Relaxed structures: Mg3AlB8

In Mg3AlB8, every Mg atom was replaced by Ag, Cd or Ta. Each began in the structure of Mg3AlB8, and the atoms and the lattice relaxed within its symmetry.

Mg3AlB8 (P6/mmm), relaxed in PBEsol (our DFT code):
{"group": "P6/mmm", "cell": {"a": 3.048, "c": 13.673}, "sites": [["Al", "1b", 0, 0, 0.5], ["B", "4h", "1/3", "2/3", 0.1278], ["B", "4h", "1/3", "2/3", 0.3857], ["Mg", "1a", 0, 0, 0], ["Mg", "2e", 0, 0, 0.2537]]}

Mg3AlB8 (P6/mmm), relaxed in LDA (GPAW):
{"group": "P6/mmm", "cell": {"a": 3.02, "c": 13.522}, "sites": [["Al", "1b", 0, 0, 0.5], ["B", "4h", "1/3", "2/3", 0.1277], ["B", "4h", "1/3", "2/3", 0.3853], ["Mg", "1a", 0, 0, 0], ["Mg", "2e", 0, 0, 0.2534]]}

Mg3AlB8 (P6/mmm), relaxed in MS-B86bl (VASP):
{"group": "P6/mmm", "cell": {"a": 3.069, "c": 13.839}, "sites": [["Al", "1b", 0, 0, 0.5], ["B", "4h", "1/3", "2/3", 0.1277], ["B", "4h", "1/3", "2/3", 0.3854], ["Mg", "1a", 0, 0, 0], ["Mg", "2e", 0, 0, 0.2534]]}

Mg3AlB8 (P6/mmm), relaxed in r2SCAN+rVV10 (VASP):
{"group": "P6/mmm", "cell": {"a": 3.049, "c": 13.658}, "sites": [["Al", "1b", 0, 0, 0.5], ["B", "4h", "1/3", "2/3", 0.1278], ["B", "4h", "1/3", "2/3", 0.3855], ["Mg", "1a", 0, 0, 0], ["Mg", "2e", 0, 0, 0.2535]]}

Mg3AlB8 (P6/mmm), relaxed in HSE06 (our DFT code):
{"group": "P6/mmm", "cell": {"a": 3.043, "c": 13.797}, "sites": [["Al", "1b", 0, 0, 0.5], ["B", "4h", "1/3", "2/3", 0.1274], ["B", "4h", "1/3", "2/3", 0.386], ["Mg", "1a", 0, 0, 0], ["Mg", "2e", 0, 0, 0.2517]]}

Ag3AlB8 (P6/mmm), unstable to distortion according to a learned potential, relaxed in MS-B86bl (VASP):
{"group": "P6/mmm", "cell": {"a": 3.03, "c": 15.161}, "sites": [["Ag", "1a", 0, 0, 0], ["Ag", "2e", 0, 0, 0.2666], ["Al", "1b", 0, 0, 0.5], ["B", "4h", "1/3", "2/3", 0.1327], ["B", "4h", "1/3", "2/3", 0.3978]]}

Ag3AlB8 (P6/mmm), unstable to distortion according to a learned potential, relaxed in r2SCAN+rVV10 (VASP):
{"group": "P6/mmm", "cell": {"a": 3.015, "c": 15.231}, "sites": [["Ag", "1a", 0, 0, 0], ["Ag", "2e", 0, 0, 0.2667], ["Al", "1b", 0, 0, 0.5], ["B", "4h", "1/3", "2/3", 0.1327], ["B", "4h", "1/3", "2/3", 0.3996]]}

Ag3AlB8 (P6/mmm), unstable to distortion according to a learned potential, relaxed in HSE06 (our DFT code):
{"group": "P6/mmm", "cell": {"a": 3.021, "c": 15.207}, "sites": [["Ag", "1a", 0, 0, 0], ["Ag", "2e", 0, 0, 0.2666], ["Al", "1b", 0, 0, 0.5], ["B", "4h", "1/3", "2/3", 0.1329], ["B", "4h", "1/3", "2/3", 0.3997]]}

Cd3AlB8 (P6/mmm), unstable to distortion according to a learned potential, relaxed in MS-B86bl (VASP):
{"group": "P6/mmm", "cell": {"a": 3.09, "c": 15.466}, "sites": [["Al", "1b", 0, 0, 0.5], ["B", "4h", "1/3", "2/3", 0.131], ["B", "4h", "1/3", "2/3", 0.3995], ["Cd", "1a", 0, 0, 0], ["Cd", "2e", 0, 0, 0.2611]]}

Cd3AlB8 (P6/mmm), unstable to distortion according to a learned potential, relaxed in r2SCAN+rVV10 (VASP):
{"group": "P6/mmm", "cell": {"a": 3.088, "c": 15.173}, "sites": [["Al", "1b", 0, 0, 0.5], ["B", "4h", "1/3", "2/3", 0.1312], ["B", "4h", "1/3", "2/3", 0.3993], ["Cd", "1a", 0, 0, 0], ["Cd", "2e", 0, 0, 0.2616]]}

Cd3AlB8 (P6/mmm), unstable to distortion according to a learned potential, relaxed in HSE06 (our DFT code):
{"group": "P6/mmm", "cell": {"a": 3.097, "c": 14.97}, "sites": [["Al", "1b", 0, 0, 0.5], ["B", "4h", "1/3", "2/3", 0.1298], ["B", "4h", "1/3", "2/3", 0.397], ["Cd", "1a", 0, 0, 0], ["Cd", "2e", 0, 0, 0.2582]]}

Ta3AlB8 (P6/mmm), relaxed in MS-B86bl (VASP):
{"group": "P6/mmm", "cell": {"a": 3.049, "c": 13.526}, "sites": [["Al", "1b", 0, 0, 0.5], ["B", "4h", "1/3", "2/3", 0.1239], ["B", "4h", "1/3", "2/3", 0.378], ["Ta", "1a", 0, 0, 0], ["Ta", "2e", 0, 0, 0.2446]]}

Ta3AlB8 (P6/mmm), relaxed in r2SCAN+rVV10 (VASP):
{"group": "P6/mmm", "cell": {"a": 3.047, "c": 13.414}, "sites": [["Al", "1b", 0, 0, 0.5], ["B", "4h", "1/3", "2/3", 0.1243], ["B", "4h", "1/3", "2/3", 0.3797], ["Ta", "1a", 0, 0, 0], ["Ta", "2e", 0, 0, 0.2455]]}

Ag3AlB8 (P6/mmm), held on the lattice of Mg3AlB8, relaxed in LDA (GPAW):
{"group": "P6/mmm", "cell": {"a": 3.02, "c": 13.524}, "sites": [["Ag", "1a", 0, 0, 0], ["Ag", "2e", 0, 0, 0.2629], ["Al", "1b", 0, 0, 0.5], ["B", "4h", "1/3", "2/3", 0.1317], ["B", "4h", "1/3", "2/3", 0.3932]]}

Ag3AlB8 (P6/mmm), held on the lattice of Mg3AlB8, relaxed in MS-B86bl (VASP):
{"group": "P6/mmm", "cell": {"a": 3.069, "c": 13.837}, "sites": [["Ag", "1a", 0, 0, 0], ["Ag", "2e", 0, 0, 0.2633], ["Al", "1b", 0, 0, 0.5], ["B", "4h", "1/3", "2/3", 0.1319], ["B", "4h", "1/3", "2/3", 0.3936]]}

Ag3AlB8 (P6/mmm), held on the lattice of Mg3AlB8, relaxed in r2SCAN+rVV10 (VASP):
{"group": "P6/mmm", "cell": {"a": 3.049, "c": 13.659}, "sites": [["Ag", "1a", 0, 0, 0], ["Ag", "2e", 0, 0, 0.2635], ["Al", "1b", 0, 0, 0.5], ["B", "4h", "1/3", "2/3", 0.1321], ["B", "4h", "1/3", "2/3", 0.3946]]}

Ag3AlB8 (P6/mmm), held on the lattice of Mg3AlB8, relaxed in HSE06 (our DFT code):
{"group": "P6/mmm", "cell": {"a": 3.043, "c": 13.792}, "sites": [["Ag", "1a", 0, 0, 0], ["Ag", "2e", 0, 0, 0.2634], ["Al", "1b", 0, 0, 0.5], ["B", "4h", "1/3", "2/3", 0.1317], ["B", "4h", "1/3", "2/3", 0.3948]]}
